Relaxed crystal structures

Y2ReO5 (I4/m), relaxed in r2SCAN:
{"group": "I4/m", "cell": {"a": 8.573, "c": 5.699}, "sites": [["Re", "4e", 0, 0, 0.194], ["Y", "8h", 0.3977, 0.1782, 0], ["O", "16i", 0.1949, 0.0991, 0.2603], ["O", "4d", 0, 0.5, 0.25]]}

Y2VO5 (Pnma), relaxed in r2SCAN:
{"group": "Pnma", "cell": {"a": 10.255, "b": 3.697, "c": 11.153}, "sites": [["Y", "4c", 0.1201, 0.25, 0.2256], ["Y", "4c", 0.1381, 0.25, 0.5547], ["V", "4c", 0.1686, 0.25, 0.8816], ["O", "4c", 0.495, 0.25, 0.1061], ["O", "4c", 0.2257, 0.25, 0.042], ["O", "4c", 0.2562, 0.25, 0.7323], ["O", "4c", 0.5069, 0.25, 0.6504], ["O", "4c", 0.2705, 0.25, 0.3841]]}

Y2GeO5 (Pnma), relaxed in r2SCAN:
{"group": "Pnma", "cell": {"a": 10.271, "b": 3.696, "c": 11.01}, "sites": [["Y", "4c", 0.107, 0.25, 0.219], ["Y", "4c", 0.1365, 0.25, 0.5552], ["Ge", "4c", 0.1781, 0.25, 0.877], ["O", "4c", 0.4918, 0.25, 0.1049], ["O", "4c", 0.224, 0.25, 0.0353], ["O", "4c", 0.2609, 0.25, 0.7305], ["O", "4c", 0.5123, 0.25, 0.6563], ["O", "4c", 0.2689, 0.25, 0.3794]]}

Y2SiO5 (Pnma), relaxed in r2SCAN:
{"group": "Pnma", "cell": {"a": 10.121, "b": 3.651, "c": 10.704}, "sites": [["Y", "4c", 0.0998, 0.25, 0.214], ["Y", "4c", 0.1394, 0.25, 0.5528], ["Si", "4c", 0.1827, 0.25, 0.8719], ["O", "4c", 0.4902, 0.25, 0.1055], ["O", "4c", 0.2228, 0.25, 0.0248], ["O", "4c", 0.2663, 0.25, 0.7343], ["O", "4c", 0.5249, 0.25, 0.6565], ["O", "4c", 0.2771, 0.25, 0.3744]]}

Y2CrO5 (Pnma), relaxed in r2SCAN:
{"group": "Pnma", "cell": {"a": 10.157, "b": 3.785, "c": 10.896}, "sites": [["Y", "4c", 0.109, 0.25, 0.2215], ["Y", "4c", 0.1397, 0.25, 0.552], ["Cr", "4c", 0.1779, 0.25, 0.8759], ["O", "4c", 0.492, 0.25, 0.1044], ["O", "4c", 0.2276, 0.25, 0.0361], ["O", "4c", 0.2657, 0.25, 0.7309], ["O", "4c", 0.5117, 0.25, 0.6561], ["O", "4c", 0.2755, 0.25, 0.3782]]}

Y2GeO5 (C2/m), relaxed in r2SCAN:
{"group": "C2/m", "cell": {"a": 11.386, "b": 5.756, "c": 6.34, "beta": 84.52}, "sites": [["Ge", "4e", 0.25, 0.25, 0], ["Y", "4i", 0.1561, 0, 0.4646], ["Y", "4i", 0.4523, 0, 0.2594], ["O", "8j", 0.2944, 0.2474, 0.2827], ["O", "4i", 0.37, 0, 0.9357], ["O", "4i", 0.1493, 0, 0.0804], ["O", "4h", 0, 0.2505, 0.5]]}

Y2MnO5 (C2/m), relaxed in PBEsol:
{"group": "C2/m", "cell": {"a": 11.27, "b": 5.682, "c": 6.309, "beta": 84.63}, "sites": [["Mn", "4e", 0.25, 0.25, 0], ["Y", "4i", 0.1564, 0, 0.4595], ["Y", "4i", 0.4514, 0, 0.2581], ["O", "8j", 0.2952, 0.2476, 0.2844], ["O", "4i", 0.3668, 0, 0.9367], ["O", "4i", 0.1462, 0, 0.0835], ["O", "4h", 0, 0.2515, 0.5]]}

Y2PtO5 (C2/m), relaxed in PBEsol:
{"group": "C2/m", "cell": {"a": 11.305, "b": 5.929, "c": 6.447, "beta": 83.67}, "sites": [["Pt", "4e", 0.25, 0.25, 0], ["Y", "4i", 0.1545, 0, 0.4665], ["Y", "4i", 0.4511, 0, 0.2664], ["O", "8j", 0.2966, 0.2427, 0.2952], ["O", "4i", 0.3713, 0, 0.9407], ["O", "4i", 0.1378, 0, 0.1051], ["O", "4h", 0, 0.2548, 0.5]]}

Y2MnO5 (C2/m), relaxed in r2SCAN:
{"group": "C2/m", "cell": {"a": 11.327, "b": 5.728, "c": 6.339, "beta": 84.56}, "sites": [["Mn", "4e", 0.25, 0.25, 0], ["Y", "4i", 0.1563, 0, 0.4602], ["Y", "4i", 0.4517, 0, 0.2581], ["O", "8j", 0.2951, 0.2471, 0.2836], ["O", "4i", 0.3664, 0, 0.937], ["O", "4i", 0.1466, 0, 0.0834], ["O", "4h", 0, 0.2517, 0.5]]}
